Relaxed structures from a DFT study of Si on Hf's site in a stack of amorphous HfO2 between TaN(001) electrodes

They can include metastable forms and reference structures, such as a clean host or a free molecule. Learned potentials proposed many of the starting structures, and made any amorphous part.

A periodic cell (Hf56N65O114SiTa65), relaxed in r2SCAN:
301
Lattice="11.2093 0 0 0 11.2093 0 0.0931 0.4669 27.5963" pbc="T T T"
Ta 7.041 1.62 0.049
Ta 8.586 4.032 0.027
Ta 8.209 8.534 0.048
Ta 2.994 0.73 0.149
N 10.951 4.544 0.051
Ta 6.323 5.647 0.101
N 8.403 6.294 0.088
Ta 10.509 6.946 0.07
Ta 0.998 9.335 0.078
Ta 9.762 10.898 0.072
N 0.701 0.279 0.189
N 9.29 1.954 0.217
Ta 0.327 2.385 0.221
Ta 4.707 3.137 0.167
Ta 1.941 4.813 0.165
Ta 3.561 7.538 0.209
N 5.775 8.054 0.159
Ta 5.378 10.427 0.201
N 7.589 10.656 0.198
N 3.275 9.772 0.255
Ta 1.58 7.253 2.009
Ta 2.302 2.957 2.127
N 8.844 4.237 2.118
Ta 3.97 5.511 2.117
N 7.898 8.362 2.06
N 2.697 0.831 2.247
Ta 6.712 3.68 2.183
N 6.212 5.851 2.24
N 10.629 6.734 2.245
Ta 10.102 8.91 2.21
Ta 4.975 1.133 2.264
Ta 9.173 2.143 2.331
N 4.491 3.336 2.306
Ta 8.423 6.309 2.292
N 1.177 9.284 2.332
N 5.529 10.176 2.279
N 9.671 11.187 2.256
Ta 0.607 0.111 2.388
N 7.152 1.457 2.431
N 0.177 2.345 2.351
N 1.81 5.121 2.36
N 3.68 7.715 2.42
Ta 3.337 9.903 2.442
Ta 7.667 10.488 2.395
Ta 10.925 4.555 2.46
Ta 5.834 8.018 2.467
Ta 7.967 8.488 4.309
Ta 2.81 0.566 4.383
N 6.785 3.893 4.378
Ta 8.954 4.164 4.382
N 4.174 5.304 4.355
Ta 6.227 6.032 4.437
Ta 10.507 6.665 4.412
N 1.479 7.23 4.359
Ta 5.405 10.126 4.44
N 0.678 0.493 4.534
N 9.256 1.899 4.524
Ta 0.171 2.63 4.461
N 2.398 2.893 4.46
Ta 4.744 3.191 4.526
Ta 2.035 5.086 4.484
Ta 1.059 9.451 4.548
Ta 9.855 10.959 4.466
N 4.912 1.036 4.577
N 8.38 6.325 4.632
Ta 3.723 7.492 4.588
N 10.154 8.803 4.55
Ta 7.025 1.652 4.668
N 11.091 4.702 4.727
N 3.258 9.654 4.69
N 7.579 10.667 4.657
N 5.85 8.116 4.77
N 8.023 8.466 6.387
N 2.796 0.855 6.569
N 0.185 2.333 6.602
N 4.493 3.386 6.627
Ta 6.778 3.582 6.609
N 8.776 4.311 6.604
N 1.817 4.979 6.583
Ta 4.016 5.552 6.64
N 6.252 5.799 6.644
Ta 0.761 0.145 6.699
Ta 9.207 2.101 6.712
Ta 1.68 7.089 6.654
N 3.771 7.796 6.703
N 0.994 9.156 6.651
N 9.746 11.085 6.686
N 7.146 1.334 6.828
Ta 2.307 2.933 6.819
N 10.611 6.724 6.804
N 5.394 10.205 6.791
Ta 4.933 1.166 6.92
Ta 3.115 9.875 6.873
Ta 10.887 4.519 6.959
Ta 8.387 6.465 6.966
Ta 5.947 8.028 6.984
Ta 10.042 8.859 7.009
Ta 7.647 10.436 7.055
Ta 2.948 0.658 8.826
Ta 0.239 2.508 8.815
Ta 4.667 3.15 8.787
N 6.765 3.769 8.783
Ta 2.018 5.016 8.75
N 4.107 5.386 8.844
N 1.577 7.176 8.755
Ta 3.743 7.61 8.82
Ta 1.042 9.371 8.763
N 0.692 0.336 8.854
N 9.315 1.991 8.942
Ta 9.014 4.085 8.893
Ta 6.167 5.868 8.864
Ta 9.722 11.137 8.908
Ta 7.144 1.693 9.019
Ta 5.527 10.004 8.987
N 2.477 2.803 9.056
N 8.407 6.189 9.148
Ta 10.573 6.921 9.098
N 3.28 9.73 9.114
N 5.098 0.966 9.192
N 11.119 4.754 9.16
Ta 7.954 8.383 9.209
N 5.853 7.929 9.339
N 7.596 10.657 9.316
N 9.546 8.128 10.787
O 6.976 1.876 10.909
O 0.413 2.607 10.926
O 9.115 4.234 10.948
O 2.046 4.823 10.854
O 3.589 7.623 10.892
O 3.13 0.709 10.974
O 4.626 3.145 10.971
O 6.302 5.74 10.977
O 0.924 9.353 10.984
O 5.034 9.913 11.124
O 9.869 11.31 11.063
O 0.555 6.793 11.182
Hf 2.599 2.785 11.278
Hf 11.05 4.788 11.405
Hf 8.345 6.186 11.363
Hf 8.375 10.012 11.447
Hf 5.361 0.92 11.516
Hf 2.931 9.709 11.471
Si 11.067 8.223 11.58
Hf 5.631 7.745 11.654
Hf 2.705 6.245 12.263
O 6.876 11.054 12.416
Hf 10.835 1.43 12.503
Hf 5.41 4.248 12.687
O 4.65 6.131 12.737
O 7.416 7.535 12.74
O 1.824 1.899 12.943
O 9.729 5.756 12.891
O 2.457 8.19 12.928
O 3.138 4.098 12.958
O 7.343 4.409 13.148
O 8.986 1.843 13.226
O 10.853 3.528 13.182
O 10.899 8.202 13.232
O 5.167 2.064 13.266
O 1.113 5.55 13.342
O 3.177 10.594 13.256
O 0.206 11 13.439
O 8.753 9.793 13.493
O 5.216 8.548 13.645
Hf 8.969 3.776 14.042
Hf 7.752 0.446 14.163
Hf 1.554 3.637 14.242
Hf 10.923 6.444 14.494
Hf 7.167 8.459 14.529
Hf 2.206 0.593 14.646
Hf 3.425 8.816 14.591
Hf 10.505 9.704 14.692
O 0.452 1.896 14.827
O 5.296 4.264 14.904
O 7.065 1.98 15.241
O 2.859 6.991 15.243
O 1.631 9.886 15.211
O 6.52 10.274 15.18
Hf 4.94 2.256 15.32
O 4.112 0.361 15.425
O 2.923 2.702 15.373
O 9.464 5.349 15.423
O 9.334 11.466 15.372
O 6.636 7.011 15.724
O 0.782 4.994 15.782
O 0.163 7.87 15.837
O 8.826 8.822 15.863
O 9.364 2.878 16.036
Hf 10.837 1.333 16.524
Hf 5.931 5.389 16.453
O 3.636 9.291 16.716
O 10.877 10.402 16.706
Hf 2.204 6.071 16.863
Hf 5.377 10.618 16.918
O 1.674 0.904 16.96
Hf 1.235 9.226 17.138
O 5.612 1.483 17.156
O 7.076 3.924 17.216
Hf 10.131 4.537 17.238
O 4.108 5.588 17.205
Hf 7.718 1.908 17.279
O 0.332 3.064 17.504
Hf 9.01 9.846 17.572
O 7.333 10.969 17.568
O 9.452 0.818 18.036
O 2.152 7.621 18.033
O 4.078 3.141 18.238
Hf 2.053 2.397 18.297
O 8.786 5.669 18.345
O 5.651 8.891 18.251
O 11.258 5.923 18.46
O 9.216 3.229 18.638
O 10.808 8.711 18.563
O 2.233 4.702 18.655
O 6.145 5.771 18.727
O 4.356 11.049 18.677
O 8.221 8.383 18.76
Hf 3.704 8.956 18.855
O 1.895 10.008 18.95
O 6.894 2.318 19.22
Hf 4.939 1.616 19.311
Hf 7.536 4.332 19.324
Hf 4.249 4.988 19.294
Hf 9.719 7.149 19.393
O 0.688 1.6 19.629
O 4.156 7.121 19.58
Hf 6.409 7.694 19.703
Hf 9.88 1.621 19.897
O 3.041 1.986 20.178
Hf 1.251 5.645 20.184
O 10.302 10.794 20.282
Hf 0.711 9.624 20.478
O 5.43 3.903 20.703
O 7.961 6.582 20.726
O 8.297 0.72 20.781
O 1.618 7.649 20.889
O 8.397 3.518 21.04
O 0.722 3.922 21.021
O 10.574 6.004 21.023
O 4.175 9.235 20.956
O 7.036 9.236 21.049
O 5.525 0.851 21.105
O 3.174 5.347 21.078
O 10.186 8.532 21.12
O 5.583 6.872 21.499
Hf 1.52 1.935 21.55
Hf 8.818 10.162 21.649
O 10.585 2.035 21.84
Hf 3.537 7.421 21.834
O 1.585 10.931 21.79
Hf 7.116 1.913 21.869
Hf 10.065 4.182 22.035
Hf 5.55 10.251 22.141
Hf 4.533 4.258 22.593
Hf 7.203 6.89 22.676
O 2.844 3.069 22.813
Hf 10.425 7.314 22.766
O 7.122 11.29 22.939
O 9.121 5.77 23.135
O 8.676 8.438 23.186
O 9.806 11.047 23.187
O 5.801 2.602 23.317
O 2.616 8.658 23.324
O 8.632 2.708 23.423
O 6.457 5.083 23.362
O 3.88 6.056 23.4
O 4.193 11.117 23.438
O 5.886 8.54 23.454
O 0.746 6.353 23.635
O 1.169 1.333 23.685
O 11.118 3.761 23.659
Hf 2.282 10.678 23.806
O 11.191 8.873 23.895
Hf 10.342 1.69 24.038
Hf 7.362 3.784 24.733
Hf 2.254 2.917 24.827
Hf 9.547 9.75 24.819
Hf 5.242 1.2 24.902
O 4.193 3.798 24.885
Hf 1.489 7.865 25.026
Hf 11.058 5.047 25.268
O 3.071 1.18 25.388
Hf 4.189 5.791 25.419
O 7.11 1.904 25.517
Hf 5.817 8.607 25.473
O 9.829 0.486 25.609
O 9.088 4.471 25.588
O 1.99 5.2 25.591
O 6.105 6.565 25.597
O 3.71 7.842 25.618
O 7.817 9.012 25.639
O 1.646 9.876 25.569
O 10.739 7.002 25.667
O 5.499 10.581 25.722
O 0.369 2.871 25.759
N 6.631 4.16 26.715
N 10.329 9.394 26.735
N 5.028 1.67 26.917
N 1.589 7.53 27.333
N 2.615 3.248 27.428
N 4.202 5.776 27.53

A periodic cell (Hf56N65O114SiTa65), relaxed in r2SCAN:
301
Lattice="11.2093 0 0 0 11.2093 0 0.0931 0.4669 27.5963" pbc="T T T"
Ta 7.049 1.614 0.035
N 10.973 4.536 0.007
N 8.412 6.287 0.032
Ta 10.51 6.934 0.045
Ta 8.22 8.545 0.032
Ta 2.991 0.725 0.146
Ta 4.712 3.14 0.138
Ta 1.955 4.811 0.141
Ta 6.346 5.641 0.071
N 5.782 8.052 0.132
Ta 1.005 9.315 0.059
Ta 9.783 10.899 0.061
N 0.708 0.257 0.205
N 9.3 1.948 0.196
Ta 0.333 2.38 0.207
Ta 3.552 7.537 0.186
N 3.278 9.764 0.238
Ta 5.377 10.423 0.173
N 7.595 10.653 0.175
Ta 1.562 7.231 1.987
Ta 2.311 2.947 2.116
N 8.897 4.223 2.058
Ta 3.957 5.497 2.068
N 7.921 8.334 2.053
N 2.702 0.817 2.248
Ta 4.967 1.139 2.21
Ta 6.724 3.696 2.171
N 6.182 5.863 2.205
Ta 8.389 6.265 2.225
N 10.603 6.723 2.22
Ta 10.106 8.914 2.188
N 5.532 10.188 2.244
N 9.666 11.195 2.245
Ta 9.148 2.135 2.311
N 0.176 2.326 2.318
N 4.506 3.333 2.304
N 1.177 9.268 2.306
Ta 0.603 0.119 2.429
N 7.129 1.464 2.414
Ta 10.962 4.547 2.43
N 1.839 5.116 2.396
N 3.663 7.686 2.404
Ta 5.826 8.028 2.445
Ta 3.328 9.883 2.427
Ta 7.67 10.474 2.371
Ta 8.933 4.167 4.329
N 4.134 5.343 4.319
Ta 7.92 8.483 4.283
Ta 2.78 0.565 4.384
Ta 0.168 2.601 4.415
N 6.749 3.891 4.367
Ta 6.192 6.037 4.41
Ta 10.503 6.638 4.396
N 1.491 7.23 4.355
Ta 5.346 10.164 4.414
Ta 9.847 10.966 4.449
N 4.889 1.089 4.484
N 9.241 1.9 4.513
N 2.367 2.885 4.468
N 10.117 8.781 4.503
Ta 1.006 9.459 4.487
N 0.661 0.471 4.634
Ta 4.686 3.231 4.57
Ta 2.011 5.1 4.567
N 8.363 6.323 4.561
Ta 3.739 7.529 4.571
N 7.553 10.666 4.613
Ta 7.013 1.655 4.653
N 11.075 4.652 4.71
N 3.193 9.66 4.694
N 5.825 8.142 4.764
N 7.995 8.406 6.37
N 8.767 4.288 6.547
N 2.883 0.831 6.566
N 0.103 2.387 6.605
Ta 6.723 3.627 6.632
Ta 3.968 5.589 6.613
N 6.228 5.825 6.622
N 10.639 6.745 6.598
Ta 9.123 2.139 6.693
N 4.42 3.439 6.675
N 1.83 4.907 6.662
Ta 1.657 7.08 6.662
N 3.731 7.82 6.729
N 1.037 9.225 6.659
N 5.383 10.246 6.678
N 9.689 11.104 6.72
Ta 0.763 0.24 6.838
Ta 5 1.248 6.796
N 7.159 1.32 6.791
Ta 2.255 2.824 6.883
Ta 10.891 4.548 6.944
Ta 8.411 6.385 6.924
Ta 10.029 8.886 6.869
Ta 3.16 9.913 6.881
Ta 5.926 8.038 6.984
Ta 7.564 10.396 7.007
Ta 2.76 0.684 8.826
N 9.249 2.019 8.822
Ta 0.201 2.589 8.839
Ta 4.684 3.188 8.788
N 6.757 3.826 8.843
Ta 1.895 5.092 8.794
N 4.057 5.423 8.825
Ta 6.151 5.957 8.842
Ta 10.469 6.914 8.8
N 1.51 7.227 8.795
Ta 0.859 9.363 8.839
Ta 7 1.699 8.911
Ta 8.955 4.193 8.866
Ta 3.76 7.62 8.873
Ta 5.287 10.114 8.919
Ta 9.852 11.066 8.913
N 4.92 1.016 9.006
N 0.653 0.416 9.062
N 2.479 2.906 9.096
N 3.064 9.72 9.125
N 7.565 10.713 9.141
N 11.033 4.793 9.215
N 8.366 6.356 9.219
Ta 7.887 8.506 9.162
N 9.985 8.959 9.168
N 5.831 8.048 9.39
O 3.011 0.764 10.947
O 6.836 1.385 10.918
O 6.31 5.841 10.916
O 0.339 2.721 10.975
O 9.106 4.279 10.966
O 1.923 4.961 10.97
O 10.365 6.891 11.003
O 3.571 7.679 10.964
O 0.911 9.152 11
O 9.72 0.301 11.05
O 4.606 3.082 11.13
O 4.974 10.043 11.063
Hf 2.532 2.914 11.262
Hf 7.874 10.77 11.305
Hf 8.259 6.107 11.442
Hf 11.008 4.79 11.545
Hf 2.914 9.772 11.462
Hf 5.599 7.734 11.635
Si 0.444 7.741 11.778
Hf 5.009 0.956 11.853
Hf 10.797 1.448 12.494
Hf 2.632 6.343 12.547
O 4.663 6.129 12.714
O 7.387 7.349 12.788
O 6.459 11.107 12.797
O 1.825 1.962 12.933
Hf 5.256 4.196 12.945
O 2.515 8.414 13.008
O 3.026 4.187 13.09
O 9.564 5.594 13.094
O 10.776 3.469 13.244
O 7.243 4.277 13.158
O 3.454 10.84 13.176
O 0.245 10.943 13.218
O 8.92 1.766 13.333
O 10.871 8.072 13.282
O 8.601 9.978 13.271
O 4.965 2.158 13.538
O 0.915 5.546 13.45
O 5.274 8.581 13.576
Hf 8.879 3.751 14.118
Hf 7.569 0.503 14.322
Hf 1.468 3.598 14.304
Hf 10.332 9.766 14.312
Hf 7.189 8.403 14.455
Hf 2.38 0.607 14.634
Hf 10.748 6.442 14.693
Hf 3.569 8.751 14.667
O 0.442 1.737 14.769
O 3.019 6.847 15.025
O 5.252 4.316 15.068
O 1.888 9.92 15.155
O 6.971 2.03 15.406
O 6.581 10.132 15.357
O 2.796 2.686 15.518
O 9.052 8.489 15.533
O 9.121 11.316 15.523
O 4.193 0.459 15.624
O 9.334 5.27 15.604
O 6.593 7.075 15.745
Hf 4.866 2.394 15.799
O 0.691 4.905 15.865
O 0.611 7.58 15.982
O 9.375 2.768 16.091
O 10.918 10.244 16.296
Hf 10.842 1.195 16.468
Hf 5.966 5.464 16.567
Hf 2.128 6.167 16.775
O 3.711 9.232 16.751
O 1.622 0.719 16.995
Hf 5.462 10.565 17.05
Hf 1.282 9.296 17.089
O 4.11 5.715 17.213
O 7.005 3.846 17.314
Hf 10.132 4.425 17.326
Hf 9.066 9.709 17.312
O 5.756 1.375 17.378
Hf 7.805 1.811 17.419
O 0.309 2.908 17.538
O 7.435 10.891 17.692
O 4.111 3.044 17.904
O 9.63 0.603 18.044
O 2.192 7.649 18.051
Hf 2.097 2.334 18.194
O 10.688 8.763 18.325
O 5.655 8.92 18.335
O 11.266 5.94 18.438
O 8.836 5.537 18.479
O 8.196 8.252 18.547
O 2.247 4.703 18.569
O 9.185 3.063 18.689
O 6.177 5.797 18.732
O 4.281 11.06 18.733
Hf 3.691 8.933 18.898
O 1.859 9.955 19
Hf 4.212 5.038 19.239
Hf 9.728 7.184 19.348
Hf 4.939 1.618 19.352
O 6.917 2.261 19.381
Hf 7.479 4.28 19.376
O 0.891 1.495 19.646
O 4.192 7.102 19.606
Hf 6.455 7.705 19.722
Hf 10.095 1.494 19.851
O 3.132 2.266 20.108
Hf 1.267 5.652 20.137
O 10.474 10.764 20.394
O 5.442 3.959 20.599
O 8.443 0.731 20.745
Hf 0.874 9.645 20.654
O 8.029 6.702 20.756
O 0.752 3.915 20.947
O 1.669 7.638 20.893
O 3.18 5.348 21.039
O 10.611 5.989 21.004
O 4.203 9.219 20.972
O 7.092 9.277 20.981
O 5.541 0.83 21.11
O 8.334 3.639 21.122
O 10.262 8.507 21.051
Hf 1.601 2.018 21.549
O 5.628 6.864 21.514
Hf 8.882 10.167 21.645
Hf 7.194 1.883 21.794
O 10.66 2.052 21.794
O 1.761 11.013 21.824
Hf 3.572 7.404 21.852
Hf 10.089 4.177 22.002
Hf 5.611 10.229 22.138
Hf 4.614 4.265 22.544
Hf 7.25 6.898 22.692
Hf 10.464 7.303 22.727
O 2.917 3.101 22.813
O 7.229 11.249 22.858
O 9.169 5.77 23.137
O 8.726 8.455 23.148
O 9.883 11.055 23.179
O 5.866 2.604 23.251
O 6.494 5.078 23.345
O 2.657 8.696 23.306
O 8.691 2.677 23.403
O 3.911 6.024 23.379
O 5.94 8.544 23.442
O 4.281 11.139 23.433
O 11.17 3.778 23.624
O 0.799 6.376 23.609
O 1.225 1.378 23.666
O 11.224 8.881 23.837
Hf 2.37 10.751 23.851
Hf 10.393 1.694 24.037
Hf 7.398 3.762 24.695
Hf 2.283 2.944 24.835
Hf 9.582 9.751 24.802
Hf 5.262 1.236 24.89
O 4.263 3.761 24.904
Hf 1.51 7.893 24.993
Hf 11.077 5.058 25.24
O 3.085 1.165 25.362
Hf 4.216 5.775 25.405
O 7.129 1.893 25.492
Hf 5.841 8.614 25.476
O 9.857 0.485 25.597
O 9.118 4.449 25.555
O 2.019 5.148 25.554
O 6.122 6.568 25.563
O 10.751 7.01 25.625
O 3.725 7.835 25.592
O 7.842 9.016 25.611
O 1.653 9.897 25.557
O 0.377 2.851 25.736
O 5.518 10.595 25.689
N 6.659 4.154 26.683
N 10.346 9.387 26.717
N 5.034 1.664 26.911
N 1.596 7.515 27.288
N 2.616 3.241 27.394
N 4.22 5.779 27.504
Ta 8.691 4.485 27.587

A periodic cell (Hf57N65O114Ta65), relaxed in r2SCAN:
301
Lattice="11.2093 0 0 0 11.2093 0 0.0931 0.4669 27.5963" pbc="T T T"
Ta 7.056 1.598 0.008
Ta 8.6 3.996 0.001
N 10.975 4.521 0.025
N 8.414 6.273 0.044
Ta 8.217 8.524 0.019
Ta 3.008 0.719 0.116
Ta 4.709 3.134 0.113
Ta 6.342 5.619 0.062
Ta 10.515 6.92 0.052
N 5.797 8.038 0.137
Ta 0.98 9.328 0.056
Ta 9.767 10.891 0.061
N 0.709 0.247 0.193
N 9.307 1.928 0.205
Ta 0.344 2.366 0.213
Ta 1.961 4.804 0.154
Ta 3.574 7.522 0.206
N 3.275 9.755 0.241
Ta 5.394 10.403 0.175
N 7.598 10.641 0.165
Ta 1.631 7.193 2.047
N 7.937 8.355 2.042
Ta 2.323 2.912 2.113
Ta 6.712 3.663 2.143
N 8.851 4.214 2.089
Ta 3.985 5.492 2.084
Ta 10.114 8.882 2.136
N 2.749 0.807 2.238
Ta 4.995 1.153 2.16
N 6.224 5.829 2.19
Ta 8.426 6.297 2.246
N 10.645 6.697 2.203
Ta 9.172 2.108 2.317
N 0.19 2.312 2.333
N 4.509 3.322 2.296
N 1.166 9.249 2.26
N 5.473 10.156 2.28
N 9.682 11.114 2.276
Ta 0.661 0.116 2.425
N 7.142 1.464 2.413
Ta 10.937 4.516 2.425
N 1.835 5.059 2.382
N 3.721 7.695 2.424
Ta 5.868 7.98 2.444
Ta 3.311 9.887 2.415
Ta 7.601 10.466 2.379
N 4.173 5.312 4.312
Ta 7.95 8.456 4.282
Ta 2.815 0.555 4.396
N 4.928 1.12 4.397
Ta 0.177 2.597 4.423
N 6.733 3.811 4.361
Ta 8.943 4.129 4.353
Ta 6.212 6.005 4.39
Ta 10.493 6.618 4.369
N 1.502 7.222 4.357
N 10.131 8.788 4.438
N 9.279 1.875 4.499
N 2.381 2.87 4.473
Ta 1.03 9.432 4.472
Ta 5.439 10.211 4.471
Ta 9.886 10.953 4.491
N 0.702 0.473 4.616
Ta 2.063 5.107 4.55
N 8.37 6.285 4.59
Ta 3.771 7.482 4.577
N 3.253 9.622 4.63
N 7.634 10.632 4.622
Ta 7.077 1.583 4.675
Ta 4.658 3.216 4.652
N 11.106 4.651 4.697
N 5.832 8.13 4.753
N 8.033 8.366 6.356
N 2.95 0.779 6.591
N 0.109 2.409 6.634
N 8.836 4.275 6.597
N 1.895 4.867 6.639
Ta 4.005 5.575 6.615
N 6.248 5.826 6.62
N 10.635 6.727 6.575
N 0.988 9.187 6.56
Ta 5.102 1.25 6.68
Ta 9.088 2.107 6.66
N 4.425 3.415 6.739
Ta 6.726 3.682 6.683
Ta 1.652 7.056 6.653
N 3.741 7.789 6.73
N 5.392 10.226 6.726
N 9.771 11.069 6.73
Ta 0.744 0.236 6.794
N 7.242 1.104 6.786
Ta 3.088 9.862 6.777
Ta 2.281 2.764 6.906
Ta 10.06 8.827 6.911
Ta 10.957 4.609 6.954
Ta 8.409 6.389 6.963
Ta 5.948 8.05 6.973
Ta 7.726 10.317 7.087
N 9.29 2.019 8.738
Ta 1.099 9.362 8.694
Ta 2.779 0.761 8.843
Ta 7.028 1.744 8.823
Ta 4.702 3.24 8.825
Ta 1.924 5.111 8.806
N 4.103 5.451 8.809
Ta 10.585 6.676 8.82
N 1.578 7.215 8.798
N 4.944 1.051 8.873
Ta 0.277 2.45 8.85
N 6.787 3.844 8.921
Ta 8.982 4.192 8.929
Ta 6.264 5.882 8.864
Ta 3.858 7.628 8.864
Ta 5.415 10.066 8.918
N 0.634 0.326 9.03
N 3.285 9.785 9.006
Ta 9.758 10.99 9.013
N 2.493 2.943 9.147
N 7.503 10.784 9.147
N 11.107 4.565 9.241
N 8.437 6.342 9.349
Ta 7.917 8.394 9.3
N 5.915 7.985 9.418
N 9.299 9.42 10.46
O 1.231 9.269 10.748
O 6.835 1.454 10.854
O 1.992 5.16 10.921
O 9.589 0.652 11.014
O 3.06 0.773 10.969
O 0.364 2.583 10.989
O 9.144 4.134 10.977
O 6.294 5.775 10.977
O 10.569 6.741 11.011
O 3.67 7.695 10.966
O 5.047 10.086 11.032
O 4.632 3.146 11.066
Hf 7.88 10.832 11.326
Hf 2.436 3 11.4
Hf 3.025 9.793 11.48
Hf 11.139 4.68 11.645
Hf 8.272 5.883 11.561
Hf 10.76 8.749 11.622
Hf 5.711 7.751 11.672
Hf 5.066 1.071 11.753
Hf 10.759 1.37 12.505
Hf 2.795 6.391 12.476
O 11.13 10.552 12.706
Hf 5.331 4.24 12.838
O 4.739 6.196 12.799
O 7.492 7.401 12.794
O 6.42 11.198 12.787
O 2.39 8.344 12.937
O 1.789 1.877 13.085
O 3.184 4.284 13.053
O 7.324 4.379 13.075
O 9.636 5.492 13.118
O 0.969 5.744 13.296
O 3.345 10.712 13.282
O 8.872 1.76 13.354
O 10.792 3.357 13.447
O 8.564 10.082 13.399
O 4.993 2.226 13.469
O 10.545 8.174 13.608
O 5.265 8.616 13.569
Hf 1.537 3.77 14.112
Hf 8.887 3.716 14.17
Hf 7.513 0.538 14.342
Hf 7.23 8.48 14.485
Hf 10.351 10.012 14.546
O 0.096 0.882 14.627
Hf 10.784 6.461 14.645
Hf 3.483 8.854 14.59
Hf 2.325 0.651 14.718
O 5.312 4.355 15.022
O 3.015 6.912 15.007
O 1.653 9.9 15.113
O 6.492 10.183 15.341
O 6.976 2.156 15.359
O 2.772 2.715 15.396
O 4.181 0.488 15.595
O 9.345 5.329 15.607
Hf 4.832 2.443 15.718
O 6.659 7.088 15.725
O 8.942 8.752 15.721
O 8.974 11.418 15.717
O 0.763 4.968 15.755
O 9.413 2.808 16.067
O 0.567 7.553 16.067
Hf 10.811 1.261 16.532
Hf 5.992 5.489 16.535
O 10.861 10.319 16.584
Hf 2.168 6.18 16.713
O 3.612 9.287 16.684
O 1.642 0.883 16.897
Hf 5.416 10.584 17.024
Hf 1.247 9.219 17.079
O 4.131 5.712 17.194
O 5.733 1.413 17.302
O 7.023 3.881 17.311
Hf 10.125 4.501 17.312
Hf 7.784 1.83 17.358
O 0.326 3.017 17.448
Hf 9.012 9.797 17.484
O 7.348 10.916 17.783
O 4.094 3.065 17.889
O 9.575 0.707 18.089
O 2.213 7.62 18.061
Hf 2.075 2.434 18.194
O 5.607 8.873 18.272
O 8.797 5.593 18.459
O 11.239 5.916 18.472
O 10.75 8.736 18.517
O 9.187 3.129 18.643
O 2.246 4.705 18.57
O 6.169 5.811 18.738
O 8.186 8.297 18.661
O 4.286 11.058 18.72
Hf 3.668 8.939 18.879
O 1.866 9.997 18.926
Hf 4.218 5.057 19.225
Hf 4.93 1.627 19.298
O 6.908 2.271 19.345
Hf 7.483 4.296 19.355
Hf 9.707 7.168 19.401
O 0.783 1.581 19.598
O 4.177 7.107 19.613
Hf 6.42 7.716 19.729
Hf 9.982 1.586 19.907
O 3.096 2.222 20.08
Hf 1.256 5.654 20.136
O 10.385 10.805 20.37
Hf 0.762 9.628 20.503
O 5.433 3.95 20.603
O 8.37 0.726 20.778
O 7.989 6.669 20.781
O 1.642 7.652 20.871
O 0.73 3.923 20.962
O 3.172 5.345 21.036
O 10.6 6.007 21.032
O 4.184 9.219 20.952
O 7.056 9.279 21.008
O 5.498 0.844 21.085
O 8.401 3.567 21.067
O 10.208 8.529 21.102
Hf 1.572 1.97 21.513
O 5.598 6.873 21.524
Hf 8.847 10.168 21.657
Hf 7.126 1.902 21.783
O 10.653 2.043 21.829
Hf 3.544 7.405 21.835
O 1.676 10.965 21.761
Hf 10.091 4.187 22.03
Hf 5.568 10.246 22.128
Hf 4.574 4.264 22.537
Hf 7.219 6.897 22.701
O 2.891 3.073 22.784
Hf 10.444 7.312 22.754
O 7.142 11.293 22.892
O 9.156 5.764 23.158
O 8.697 8.45 23.176
O 9.829 11.059 23.191
O 5.832 2.607 23.261
O 6.478 5.066 23.331
O 2.636 8.667 23.311
O 8.691 2.706 23.404
O 3.887 6.026 23.378
O 5.908 8.555 23.444
O 4.218 11.13 23.42
O 11.189 3.769 23.639
O 0.787 6.373 23.609
O 1.207 1.344 23.655
Hf 2.311 10.701 23.802
O 11.21 8.882 23.868
Hf 10.381 1.693 24.038
Hf 7.393 3.764 24.686
Hf 2.268 2.92 24.803
Hf 9.562 9.751 24.807
Hf 5.257 1.206 24.872
O 4.221 3.767 24.889
Hf 1.508 7.867 24.997
Hf 11.075 5.042 25.253
O 3.077 1.17 25.365
Hf 4.196 5.771 25.401
O 7.127 1.887 25.476
Hf 5.82 8.602 25.467
O 9.86 0.481 25.605
O 9.117 4.442 25.567
O 2.007 5.19 25.571
O 6.113 6.556 25.552
O 10.769 6.997 25.64
O 3.71 7.825 25.605
O 7.824 9.009 25.613
O 1.652 9.875 25.556
O 0.382 2.844 25.743
O 5.501 10.578 25.688
N 6.659 4.143 26.671
N 10.335 9.375 26.715
N 5.044 1.649 26.894
N 2.62 3.24 27.395
N 1.595 7.531 27.353
N 4.222 5.777 27.51
